Relaxed point defects in Al5Zn3Be2As5Te5 (P2221)

Each is one defect in a periodic cell, named by the atoms that it adds and removes. Nearby atoms may have rearranged, and its site needn't be the most stable one. Unless it was free, the lattice is the bulk crystal's, which may come from another functional.

S in place of one As atom (Al40As39Be16STe40Zn24, charge -1), loosely relaxed in r2SCAN:
160
Lattice="0 11.6091 0 0 5.8045 -11.6055 -28.976 0 0" pbc="T T T"
Zn -10.043 5.802 -11.6
Al -4.151 5.819 -11.601
Al -27.507 5.858 -11.592
Be -18.97 8.684 -11.601
Zn -13.025 8.698 -11.603
Al -6.852 8.718 -11.598
Al -1.378 8.714 -11.598
Be -15.986 11.579 -11.598
Zn -10.05 11.612 -11.594
Al -4.124 11.625 -11.603
Al -24.803 14.468 -11.591
Be -18.934 14.497 -11.593
Al -6.846 14.513 -11.596
Al -1.376 14.556 -11.601
Zn -22.089 17.242 -11.565
Be -15.989 17.404 -11.589
Al -24.568 9.026 -11.46
Te -17.473 7.23 -10.293
Te -17.454 13.031 -10.297
As -28.966 7.259 -10.152
As -5.548 7.26 -10.159
Te -20.429 10.047 -10.238
As -26.304 10.23 -10.155
As -5.531 13.058 -10.158
Te -8.553 10.092 -10.082
As -2.764 10.169 -10.137
Te -14.488 10.293 -10.14
As -23.422 13.01 -10.146
As -0.021 13.093 -10.15
Te -20.368 15.84 -10.147
As -26.195 15.935 -10.149
Te -8.551 15.888 -10.085
As -2.781 15.985 -10.14
Te -14.489 16.099 -10.144
S -23.367 6.778 -9.976
Te -11.519 7.257 -9.998
Te -11.526 13.063 -9.993
Al -22.848 9.03 -9.503
Be -13 5.79 -8.695
Zn -6.832 5.806 -8.7
Al -1.375 5.816 -8.703
Al -27.576 8.706 -8.706
Zn -15.994 8.681 -8.703
Be -10.023 8.701 -8.696
Al -4.162 8.717 -8.698
Zn -18.95 11.545 -8.706
Al -24.88 11.623 -8.689
Be -13.007 11.594 -8.689
Zn -6.824 11.611 -8.699
Al -1.362 11.613 -8.694
Al -27.592 14.516 -8.692
Al -22.123 14.462 -8.691
Zn -15.987 14.491 -8.696
Be -10.024 14.505 -8.696
Al -4.15 14.516 -8.691
Al -24.788 5.641 -8.615
Zn -18.985 5.855 -8.589
Te -11.514 4.334 -7.39
As -23.458 10.116 -7.367
Te -11.516 10.139 -7.39
As -26.167 7.234 -7.27
Te -8.546 7.328 -7.304
As -2.768 7.265 -7.256
Te -20.493 7.434 -7.279
Te -8.545 13.13 -7.307
As -23.372 4.286 -7.171
As -5.542 4.364 -7.236
As -0.006 4.364 -7.25
Te -14.49 7.081 -7.249
As -28.96 10.158 -7.236
As -5.537 10.174 -7.229
Te -14.499 12.884 -7.238
As -26.221 13.087 -7.218
Te -20.412 13.089 -7.191
As -2.751 13.065 -7.24
Te -17.45 4.325 -7.094
Te -17.456 10.116 -7.089
Zn -22.041 5.878 -5.862
Zn -22.148 11.53 -5.867
Al -6.848 2.905 -5.796
Al -1.36 2.91 -5.773
Al -27.578 5.807 -5.814
Be -15.985 5.779 -5.79
Zn -10.043 5.802 -5.796
Al -4.14 5.812 -5.801
Be -18.991 8.621 -5.833
Al -24.789 8.734 -5.835
Zn -13.03 8.692 -5.8
Al -6.847 8.712 -5.795
Al -1.38 8.718 -5.793
Al -27.582 11.62 -5.777
Be -16.001 11.581 -5.785
Zn -10.042 11.605 -5.798
Al -4.132 11.618 -5.789
Al -24.791 14.477 -5.752
Be -18.948 14.486 -5.801
Zn -13.027 14.495 -5.8
Te -17.456 7.234 -4.495
Te -17.471 13.042 -4.475
Te -20.397 4.272 -4.428
As -26.203 4.359 -4.364
As -28.955 7.272 -4.353
As -23.409 7.284 -4.398
As -5.538 7.256 -4.358
Te -20.419 10.065 -4.426
As -5.541 13.06 -4.355
Te -8.547 4.281 -4.283
As -2.769 4.366 -4.339
Te -14.482 4.492 -4.34
Te -8.551 10.083 -4.284
As -26.179 10.181 -4.345
As -2.755 10.175 -4.326
Te -14.488 10.298 -4.337
As -23.404 12.985 -4.349
As -28.931 13.087 -4.304
Te -11.518 7.255 -4.195
Te -11.516 13.06 -4.195
Al -22.124 2.909 -2.954
Al -24.818 5.862 -2.987
Zn -15.976 2.883 -2.896
Be -10.021 2.896 -2.895
Al -4.159 2.912 -2.894
Zn -18.933 5.782 -2.89
Be -13 5.793 -2.89
Zn -6.825 5.806 -2.898
Al -1.363 5.814 -2.909
Al -27.564 8.731 -2.897
Al -22.119 8.704 -2.919
Zn -15.994 8.687 -2.899
Be -10.021 8.698 -2.893
Al -4.156 8.717 -2.895
Zn -18.993 11.595 -2.875
Be -12.999 11.596 -2.891
Zn -6.831 11.608 -2.899
Al -1.352 11.628 -2.885
Al -27.496 2.906 -2.827
Al -24.813 11.636 -2.844
Te -11.511 4.338 -1.59
As -23.376 4.48 -1.613
Te -11.513 10.139 -1.59
Te -8.545 1.522 -1.504
As -2.77 1.457 -1.45
As -0.004 4.353 -1.456
As -26.206 7.247 -1.458
Te -8.544 7.323 -1.502
As -2.748 7.275 -1.459
As -23.439 10.123 -1.451
Te -14.486 1.28 -1.442
Te -20.495 1.507 -1.353
As -5.535 4.371 -1.427
Te -14.497 7.083 -1.446
Te -20.394 7.356 -1.408
As -28.931 10.198 -1.431
As -5.544 10.169 -1.432
As -26.033 1.557 -1.306
Te -17.458 4.313 -1.294
Te -17.458 10.149 -1.293
Al -27.64 5.839 -0.015
Zn -22.085 5.8 -0.035
Zn -13.03 8.694 0

S in place of one As atom (Al40As39Be16STe40Zn24, atomic moments summing to 0.1 μB), relaxed in r2SCAN:
160
Lattice="0 11.6091 0 0 5.8045 -11.6055 -28.976 0 0" pbc="T T T"
Zn -22.164 11.614 -11.602
Te -17.464 7.265 -10.301
Te -17.464 13.07 -10.303
As -5.543 7.245 -10.167
S -0.006 7.256 -10.154
As -26.235 10.136 -10.176
Te -20.438 10.091 -10.216
Te -14.487 10.315 -10.155
As -5.507 13.052 -10.168
As 0 13.063 -10.157
Te -20.44 15.885 -10.213
As -26.236 15.988 -10.154
As -2.743 15.989 -10.153
Te -14.488 16.123 -10.155
As -23.435 7.246 -10.142
Te -8.535 10.093 -10.091
As -2.743 10.135 -10.14
As -23.469 13.051 -10.143
Te -8.536 15.882 -10.096
Te -11.508 7.264 -10.009
Te -11.509 13.07 -10.009
Al -24.829 5.805 -8.704
Zn -18.943 5.8 -8.703
Be -12.99 5.805 -8.704
Zn -6.835 5.803 -8.703
Al -1.355 5.785 -8.686
Al -27.587 8.711 -8.697
Al -22.128 8.707 -8.704
Zn -15.961 8.706 -8.703
Be -10.015 8.711 -8.706
Al -4.166 8.702 -8.708
Al -24.853 11.593 -8.7
Zn -18.944 11.61 -8.702
Be -12.991 11.61 -8.705
Zn -6.811 11.614 -8.707
Al -1.371 11.614 -8.707
Al -27.584 14.502 -8.7
Al -22.144 14.503 -8.706
Zn -15.96 14.511 -8.705
Be -10.011 14.508 -8.701
Al -4.142 14.524 -8.701
Te -11.509 4.344 -7.401
Te -11.511 10.15 -7.4
As -28.964 4.349 -7.251
As -23.445 4.356 -7.266
Te -14.487 7.097 -7.253
As -26.235 7.241 -7.263
Te -8.543 7.329 -7.316
As -2.744 7.257 -7.286
As -0.016 10.139 -7.269
As -23.446 10.161 -7.269
Te -14.488 12.901 -7.254
Te -8.53 13.13 -7.312
As -2.762 13.057 -7.266
As -5.532 4.363 -7.247
Te -20.436 7.325 -7.193
As -5.529 10.165 -7.242
As -26.216 13.049 -7.243
Te -20.447 13.126 -7.191
Te -17.465 4.34 -7.106
Te -17.465 10.147 -7.106
Al -6.831 2.901 -5.798
Al -27.603 5.806 -5.79
Zn -22.155 5.803 -5.805
Be -15.987 5.804 -5.802
Zn -10.031 5.801 -5.803
Al -4.122 5.796 -5.818
Al -24.83 8.712 -5.814
Be -18.965 8.707 -5.801
Zn -13.014 8.706 -5.802
Al -6.839 8.704 -5.807
Al -1.385 8.704 -5.797
Al -27.6 11.599 -5.812
Zn -22.167 11.611 -5.796
Be -15.987 11.608 -5.803
Zn -10.028 11.607 -5.804
Al -4.134 11.61 -5.803
Al -24.819 14.508 -5.803
Be -18.969 14.509 -5.804
Zn -13.016 14.511 -5.804
Al -1.388 14.509 -5.805
Te -17.465 7.265 -4.497
Te -17.465 13.069 -4.5
Te -20.441 4.28 -4.412
As -26.213 4.357 -4.364
Te -14.487 4.51 -4.353
As -23.455 7.246 -4.351
As -5.519 7.247 -4.378
Te -20.443 10.087 -4.413
As -26.22 10.161 -4.363
Te -14.486 10.315 -4.353
As -5.522 13.053 -4.353
As -0.002 13.056 -4.361
Te -8.535 4.28 -4.291
As -2.76 4.355 -4.344
As -0.002 7.265 -4.344
Te -8.535 10.083 -4.293
As -2.764 10.16 -4.344
As -23.456 13.052 -4.327
Te -11.509 7.262 -4.205
Te -11.51 13.067 -4.209
Al -27.585 2.899 -2.916
Al -22.135 2.9 -2.898
Zn -15.961 2.901 -2.901
Be -10.015 2.901 -2.903
Al -4.144 2.907 -2.889
Al -24.841 5.804 -2.902
Zn -18.945 5.802 -2.901
Be -12.992 5.803 -2.901
Zn -6.809 5.804 -2.911
Al -1.374 5.802 -2.902
Al -27.582 8.713 -2.894
Al -22.145 8.705 -2.908
Zn -15.959 8.706 -2.901
Be -10.01 8.703 -2.901
Al -4.153 8.704 -2.903
Al -24.852 11.601 -2.89
Zn -18.942 11.605 -2.902
Be -12.99 11.607 -2.902
Zn -6.823 11.607 -2.902
Al -1.369 11.608 -2.909
Te -11.511 4.343 -1.598
Te -11.51 10.144 -1.599
Te -14.487 1.291 -1.452
Te -8.542 1.518 -1.515
As -28.964 4.346 -1.456
As -23.446 4.361 -1.463
As -2.761 7.248 -1.46
Te -8.529 7.321 -1.518
As -23.446 10.166 -1.461
As -2.744 1.439 -1.44
As -26.235 1.454 -1.42
Te -20.433 1.521 -1.391
As -5.532 4.357 -1.436
Te -14.487 7.096 -1.45
As -26.216 7.254 -1.44
Te -20.445 7.324 -1.394
As -5.531 10.161 -1.44
As -0.014 10.164 -1.438
Te -17.462 4.343 -1.303
Te -17.463 10.145 -1.303
Be -15.987 0 -0.001
Al -4.145 0.001 0
Al -24.806 2.897 0
Be -18.964 2.904 0
Zn -13.017 2.901 -0.001
Al -6.849 2.901 -0.002
Al -1.371 2.919 -0.023
Al -27.6 5.808 -0.005
Be -15.985 5.804 0.001
Zn -10.03 5.804 -0.003
Al -4.12 5.788 -0.006
Al -24.831 8.719 -0.005
Be -18.968 8.704 -0.003
Zn -13.018 8.707 0.001
Al -6.832 8.698 0
Al -1.385 8.7 0
Al -27.604 11.602 -0.007
Zn -22.147 11.606 -0.002
Zn -10.032 11.602 -0.001

S in place of one As atom (Al80As79Be32STe80Zn48, charge +1), relaxed in r2SCAN:
320
Lattice="0 11.6091 -11.6055 0 -11.6091 -11.6055 -28.976 0 0" pbc="T T T"
As -26.183 -1.424 -21.785
As -2.776 -1.446 -21.752
Te -14.49 -1.292 -21.763
S -23.434 1.474 -21.727
Te -11.521 1.46 -21.615
Al -27.575 -2.892 -20.302
Al -24.835 -0.007 -20.299
Zn -18.892 0.002 -20.308
Be -12.993 -0.001 -20.311
Zn -6.845 0 -20.31
Al -1.389 -0.001 -20.308
Te -11.521 -1.46 -19.005
As -26.196 -4.352 -18.85
Te -8.553 -4.279 -18.918
As -28.973 -1.451 -18.86
As -23.412 -1.425 -18.886
Te -14.489 1.293 -18.859
As -2.777 1.448 -18.87
As -26.185 1.461 -18.867
Te -8.553 1.527 -18.918
Te -20.425 -4.279 -18.802
As -5.549 -1.442 -18.849
Te -20.454 1.507 -18.831
Te -17.453 -1.466 -18.709
Te -17.466 4.34 -18.72
Al -24.812 -2.897 -17.41
Be -18.954 -2.901 -17.408
Zn -13.017 -2.901 -17.409
Al -6.854 -2.903 -17.409
Al -1.396 -2.903 -17.408
Al -27.591 -0.006 -17.415
Zn -22.137 -0.004 -17.386
Be -15.983 0.005 -17.408
Zn -10.041 0.001 -17.408
Al -4.154 0 -17.408
Al -24.807 2.904 -17.391
Be -18.972 2.909 -17.426
Zn -13.017 2.905 -17.407
Al -6.855 2.903 -17.408
Al -1.398 2.901 -17.41
Te -17.46 -4.342 -16.106
Te -17.479 1.463 -16.12
Te -14.492 -7.097 -15.959
As -5.546 -4.362 -15.97
As -28.971 -4.349 -15.959
Te -20.425 -1.525 -16.014
As -26.198 -1.445 -15.97
As -2.771 -1.446 -15.95
Te -14.493 -1.29 -15.959
As -5.55 1.442 -15.968
As -28.965 1.456 -15.968
Te -20.431 4.281 -16.02
As -26.203 4.363 -15.966
Te -14.499 4.508 -15.957
As -2.771 -7.251 -15.949
As -23.425 -4.359 -15.949
Te -8.553 -1.526 -15.9
As -23.429 1.444 -15.941
Te -8.553 4.28 -15.9
As -2.773 4.357 -15.95
As -23.429 7.25 -15.948
Te -11.523 -4.343 -15.813
Te -11.522 1.462 -15.812
Te -11.526 7.265 -15.814
Al -27.577 -8.696 -14.505
Al -24.833 -5.801 -14.509
Zn -18.93 -5.803 -14.508
Be -12.995 -5.805 -14.508
Zn -6.843 -5.803 -14.509
Al -1.383 -5.802 -14.511
Al -27.585 -2.9 -14.509
Al -22.126 -2.897 -14.506
Zn -15.955 -2.9 -14.508
Be -10.027 -2.9 -14.507
Al -4.171 -2.901 -14.508
Al -24.83 0.001 -14.502
Zn -18.935 0.005 -14.504
Be -12.996 0.003 -14.508
Zn -6.844 0 -14.507
Al -1.377 0 -14.512
Al -27.583 2.903 -14.506
Al -22.121 2.905 -14.502
Zn -15.978 2.902 -14.511
Be -10.024 2.903 -14.506
Al -4.173 2.901 -14.508
Al -24.824 5.806 -14.506
Zn -18.931 5.804 -14.509
Be -12.999 5.803 -14.509
Zn -6.841 5.804 -14.507
Al -1.384 5.805 -14.507
Te -11.52 -7.263 -13.204
Te -11.524 -1.459 -13.201
Te -11.525 4.343 -13.202
Te -8.553 -10.082 -13.116
As -28.973 -7.258 -13.058
As -23.415 -7.256 -13.059
Te -14.492 -4.512 -13.057
As -2.771 -4.357 -13.068
Te -8.553 -4.277 -13.116
As -28.973 -1.454 -13.058
As -23.428 -1.439 -13.067
Te -14.5 1.295 -13.062
As -2.768 1.448 -13.071
Te -8.552 1.527 -13.113
As -23.43 4.363 -13.067
As 0.002 4.353 -13.058
Te -14.497 7.1 -13.06
Te -8.553 7.33 -13.116
As -2.773 7.254 -13.066
As -26.183 -10.17 -13.031
Te -20.441 -10.071 -12.993
As -5.549 -7.245 -13.048
As -26.199 -4.356 -13.049
Te -20.424 -4.275 -13.004
As -5.547 -1.441 -13.047
As -26.202 1.45 -13.046
Te -20.427 1.526 -12.995
As -5.547 4.362 -13.045
As -26.203 7.254 -13.05
Te -20.428 7.333 -13.001
Te -17.462 -7.269 -12.91
Te -17.461 -1.46 -12.913
Te -17.465 4.346 -12.908
Te -17.463 10.151 -12.912
Al -27.613 -11.603 -11.606
Al -24.819 -8.688 -11.622
Be -18.947 -8.708 -11.604
Zn -13.011 -8.707 -11.607
Al -6.855 -8.705 -11.608
Al -1.404 -8.702 -11.611
Al -27.592 -5.807 -11.617
Zn -22.136 -5.781 -11.616
Be -15.983 -5.805 -11.606
Zn -10.04 -5.803 -11.606
Al -4.154 -5.802 -11.609
Al -24.809 -2.896 -11.609
Be -18.955 -2.899 -11.607
Zn -13.018 -2.901 -11.604
Al -6.855 -2.9 -11.608
Al -1.392 -2.905 -11.608
Al -27.599 0.002 -11.606
Zn -22.137 0.003 -11.605
Be -15.985 0 -11.607
Zn -10.042 0.002 -11.606
Al -4.145 -0.001 -11.61
Al -24.808 2.903 -11.604
Be -18.954 2.902 -11.605
Zn -13.027 2.904 -11.608
Al -6.851 2.901 -11.604
Al -1.395 2.904 -11.607
Al -27.597 5.805 -11.606
Zn -22.133 5.8 -11.609
Be -15.99 5.812 -11.608
Zn -10.041 5.804 -11.607
Al -4.151 5.805 -11.605
Al -24.807 8.692 -11.605
Be -18.963 8.718 -11.616
Zn -13.017 8.705 -11.609
Al -6.855 8.706 -11.607
Al -1.398 8.709 -11.605
Te -17.45 -10.142 -10.307
Te -17.471 -4.352 -10.305
Te -17.46 1.461 -10.303
Te -17.472 7.277 -10.304
As -5.551 -10.166 -10.167
As -0.009 -10.153 -10.157
As -26.187 -7.265 -10.155
Te -20.452 -7.345 -10.224
Te -14.489 -7.097 -10.159
As -28.966 -4.358 -10.157
As -5.55 -4.361 -10.168
Te -20.426 -1.523 -10.217
As -26.203 -1.446 -10.167
Te -14.497 -1.295 -10.154
As -5.538 1.444 -10.167
As -0.001 1.455 -10.157
Te -20.427 4.281 -10.216
As -26.203 4.359 -10.166
Te -14.498 4.517 -10.156
As -5.55 7.247 -10.166
As -28.963 7.272 -10.156
Te -20.435 10.102 -10.192
Te -8.553 -7.33 -10.098
As -2.777 -7.251 -10.147
As -23.428 -4.356 -10.148
Te -8.552 -1.523 -10.098
As -2.769 -1.449 -10.146
As -23.429 1.444 -10.146
Te -8.552 4.278 -10.099
As -2.767 4.363 -10.146
As -23.429 7.242 -10.148
Te -8.553 10.083 -10.098
Te -11.522 -4.343 -10.009
Te -11.529 1.462 -10.012
Te -11.522 7.265 -10.011
Al -27.6 -8.707 -8.708
Al -22.135 -8.705 -8.712
Zn -15.946 -8.703 -8.703
Be -10.025 -8.706 -8.705
Al -4.178 -8.705 -8.705
Al -24.828 -5.785 -8.708
Zn -18.937 -5.802 -8.696
Be -12.995 -5.803 -8.705
Zn -6.844 -5.803 -8.706
Al -1.385 -5.803 -8.708
Al -27.584 -2.899 -8.707
Al -22.122 -2.895 -8.708
Zn -15.971 -2.904 -8.705
Be -10.024 -2.9 -8.705
Al -4.173 -2.901 -8.708
Al -24.829 0.003 -8.709
Zn -18.933 0 -8.706
Be -12.999 -0.001 -8.704
Zn -6.839 0.003 -8.708
Al -1.381 0.001 -8.705
Al -27.586 2.903 -8.708
Al -22.122 2.902 -8.709
Zn -15.959 2.902 -8.707
Be -10.027 2.902 -8.707
Al -4.166 2.907 -8.703
Al -24.83 5.801 -8.705
Zn -18.934 5.801 -8.709
Be -12.995 5.805 -8.707
Zn -6.844 5.805 -8.705
Al -1.375 5.812 -8.704
Al -22.125 8.689 -8.704
Zn -15.953 8.705 -8.71
Be -10.025 8.707 -8.705
Al -4.175 8.707 -8.705
Te -11.523 -7.264 -7.4
Te -11.524 -1.461 -7.399
Te -11.523 4.343 -7.401
As -23.444 -7.26 -7.28
As -0.001 -7.258 -7.255
Te -14.497 -4.512 -7.258
As -2.773 -4.357 -7.266
Te -8.552 -4.277 -7.312
As 0.002 -1.454 -7.254
As -23.429 -1.439 -7.269
Te -14.496 1.293 -7.253
As -2.768 1.449 -7.262
Te -8.553 1.526 -7.316
As -28.972 4.353 -7.255
As -23.428 4.362 -7.27
Te -14.492 7.099 -7.255
As -2.771 7.254 -7.265
As -5.551 -7.245 -7.243
As -26.203 -4.355 -7.243
Te -20.433 -4.28 -7.197
As -5.546 -1.44 -7.245
As -26.203 1.449 -7.249
Te -20.425 1.528 -7.2
As -5.547 4.364 -7.244
Te -17.464 -1.461 -7.106
Te -17.46 4.345 -7.108
Al -27.599 -5.803 -5.804
Zn -22.131 -5.808 -5.806
Be -15.986 -5.806 -5.806
Zn -10.041 -5.803 -5.803
Al -4.152 -5.804 -5.804
Al -24.803 -2.898 -5.807
Be -18.956 -2.905 -5.805
Zn -13.023 -2.903 -5.805
Al -6.852 -2.9 -5.806
Al -1.398 -2.901 -5.805
Al -27.598 0.004 -5.808
Zn -22.132 0.002 -5.815
Be -15.988 0 -5.8
Zn -10.04 0 -5.806
Al -4.151 0.003 -5.805
Al -24.81 2.906 -5.814
Be -18.955 2.903 -5.808
Zn -13.018 2.901 -5.805
Al -6.855 2.903 -5.807
Al -1.391 2.905 -5.801
Al -27.597 5.807 -5.805
Zn -22.142 5.805 -5.809
Be -15.983 5.806 -5.805
Zn -10.042 5.805 -5.804
Al -4.149 5.806 -5.805
Te -17.466 -4.347 -4.505
Te -17.468 1.465 -4.493
As -5.549 -4.361 -4.364
As 0 -4.349 -4.353
Te -20.431 -1.524 -4.414
As -26.204 -1.448 -4.366
Te -14.496 -1.293 -4.352
As -23.43 1.443 -4.354
As -5.55 1.444 -4.365
Te -20.426 4.285 -4.415
As -26.196 4.36 -4.363
Te -8.553 -1.526 -4.297
As -2.773 -1.445 -4.343
As -28.965 1.457 -4.345
Te -8.553 4.279 -4.297
Te -11.522 1.46 -4.209
Al -27.586 -2.901 -2.904
Al -22.114 -2.898 -2.901
Zn -15.967 -2.906 -2.909
Be -10.025 -2.903 -2.904
Al -4.173 -2.901 -2.903
Al -24.829 0.004 -2.923
Zn -18.934 -0.011 -2.907
Be -12.995 -0.001 -2.904
Zn -6.845 0.001 -2.904
Al -1.384 0.004 -2.903
Al -22.127 2.905 -2.927
Zn -15.952 2.901 -2.903
Be -10.025 2.902 -2.904
Al -4.175 2.905 -2.905
Te -11.522 -1.461 -1.599
As 0 -1.452 -1.451
As -23.45 -1.433 -1.457
Te -14.489 1.293 -1.451
As -2.777 1.449 -1.462
As -5.551 -1.442 -1.442
Zn -22.093 -0.031 -0.036
Be -15.978 -0.002 -0.006
Zn -10.041 0 -0.002
Al -4.156 0.001 -0.002

S in place of one As atom (Al40As39Be16STe40Zn24, charge +1), relaxed in HSE06:
160
Lattice="0 11.6091 0 0 5.8045 -11.6055 -28.976 0 0" pbc="T T T"
Al -27.614 5.806 -11.602
Zn -12.986 8.704 -11.603
Al -6.858 8.701 -11.6
Al -1.399 8.707 -11.601
Zn -10.02 11.603 -11.599
Al -4.139 11.607 -11.601
Al -24.814 14.506 -11.601
Al -6.858 14.507 -11.598
Al -1.387 14.504 -11.599
Zn -10.021 17.408 -11.601
Al -4.141 17.408 -11.598
Te -17.458 7.259 -10.32
Te -17.481 13.06 -10.318
As -5.531 7.251 -10.167
Te -20.452 10.046 -10.233
Te -14.491 10.326 -10.157
As -5.532 13.054 -10.168
Te -20.437 15.894 -10.208
As -26.183 15.992 -10.173
Te -14.492 16.121 -10.155
S -23.456 7.289 -10.11
As -0.001 7.257 -10.15
As -26.19 10.146 -10.149
Te -8.546 10.065 -10.078
As -2.76 10.165 -10.137
As -28.95 13.062 -10.149
As -23.436 13.059 -10.134
Te -8.547 15.873 -10.077
As -2.76 15.959 -10.138
Te -11.514 7.253 -9.986
Te -11.515 13.057 -9.986
Al -24.839 5.799 -8.687
Zn -18.919 5.805 -8.701
Be -12.999 5.797 -8.702
Zn -6.817 5.8 -8.696
Al -1.383 5.8 -8.697
Al -27.599 8.704 -8.699
Al -22.127 8.696 -8.713
Zn -15.955 8.703 -8.702
Be -10.026 8.701 -8.699
Al -4.163 8.706 -8.698
Al -24.835 11.617 -8.702
Zn -18.953 11.597 -8.703
Be -13.001 11.606 -8.7
Zn -6.819 11.604 -8.698
Al -1.374 11.614 -8.699
Al -27.575 14.522 -8.697
Al -22.113 14.504 -8.703
Zn -15.969 14.498 -8.705
Be -10.027 14.507 -8.7
Al -4.162 14.506 -8.696
Te -11.511 4.349 -7.414
Te -11.512 10.155 -7.416
As -23.415 4.376 -7.283
As -2.764 7.248 -7.257
As -26.187 7.262 -7.253
Te -8.547 7.338 -7.318
As -23.453 10.132 -7.291
Te -8.548 13.143 -7.32
As -2.758 13.055 -7.253
As -28.967 4.349 -7.249
As -5.532 4.349 -7.226
Te -14.485 7.082 -7.247
Te -20.451 7.327 -7.208
As -28.969 10.157 -7.248
As -5.532 10.155 -7.227
Te -14.493 12.886 -7.244
As -26.201 13.058 -7.243
Te -20.429 13.145 -7.189
Te -17.463 4.34 -7.089
Te -17.469 10.148 -7.097
Al -24.816 2.913 -5.813
Al -1.387 2.899 -5.79
Al -27.593 5.798 -5.805
Zn -22.152 5.812 -5.774
Be -15.977 5.801 -5.804
Zn -10.019 5.799 -5.798
Al -4.143 5.801 -5.795
Al -24.81 8.698 -5.782
Be -18.958 8.71 -5.815
Zn -12.982 8.702 -5.799
Al -6.858 8.703 -5.796
Al -1.394 8.705 -5.799
Al -27.601 11.612 -5.798
Zn -22.147 11.591 -5.826
Be -15.983 11.603 -5.797
Zn -10.019 11.604 -5.799
Al -4.14 11.606 -5.796
Be -18.946 14.506 -5.801
Zn -12.985 14.505 -5.8
Al -6.859 14.506 -5.797
Te -17.478 7.257 -4.526
Te -17.472 13.061 -4.505
Te -20.425 4.266 -4.419
As -26.195 4.359 -4.359
Te -14.491 4.517 -4.355
As -28.961 7.258 -4.356
As -5.533 7.252 -4.364
Te -20.435 10.068 -4.424
As -26.203 10.162 -4.361
Te -14.492 10.319 -4.355
As -23.433 13.054 -4.36
As -5.532 13.056 -4.366
Te -8.548 4.262 -4.276
As -2.76 4.355 -4.337
As -23.434 7.256 -4.302
Te -8.548 10.067 -4.276
As -2.76 10.16 -4.336
As -28.959 13.062 -4.335
Te -11.513 7.248 -4.182
Te -11.512 13.053 -4.183
Al -27.574 2.909 -2.89
Al -22.114 2.891 -2.924
Zn -15.962 2.897 -2.9
Be -10.026 2.896 -2.897
Al -4.163 2.9 -2.895
Al -24.838 5.797 -2.884
Zn -18.94 5.805 -2.9
Be -13.002 5.798 -2.898
Zn -6.819 5.8 -2.895
Al -1.373 5.803 -2.902
Al -27.583 8.704 -2.898
Al -22.108 8.72 -2.883
Zn -15.974 8.699 -2.909
Be -10.026 8.7 -2.897
Al -4.161 8.704 -2.894
Al -24.834 11.617 -2.92
Zn -18.947 11.592 -2.898
Be -13 11.602 -2.9
Zn -6.818 11.604 -2.896
Al -1.379 11.608 -2.894
Te -11.512 4.349 -1.613
Te -11.512 10.152 -1.614
As -2.765 1.443 -1.454
Te -8.547 1.532 -1.516
As -23.416 4.334 -1.459
As -2.756 7.248 -1.456
Te -8.547 7.337 -1.515
As -23.455 10.179 -1.456
Te -14.487 1.279 -1.446
As -26.186 1.433 -1.422
Te -20.442 1.538 -1.374
As -28.968 4.347 -1.445
As -5.532 4.351 -1.424
Te -14.496 7.087 -1.449
As -26.202 7.248 -1.432
Te -20.426 7.343 -1.38
As -28.968 10.15 -1.447
As -5.532 10.154 -1.424
Te -17.467 4.346 -1.286
Te -17.465 10.15 -1.286
Al -24.827 2.918 -0.013
Be -18.939 2.894 0
Al -27.594 5.794 -0.001
Zn -22.151 5.817 -0.004
Be -15.98 5.804 0
Be -18.953 8.714 -0.004
Zn -12.989 8.701 0
Zn -22.124 11.595 -0.021
Be -15.97 11.603 0
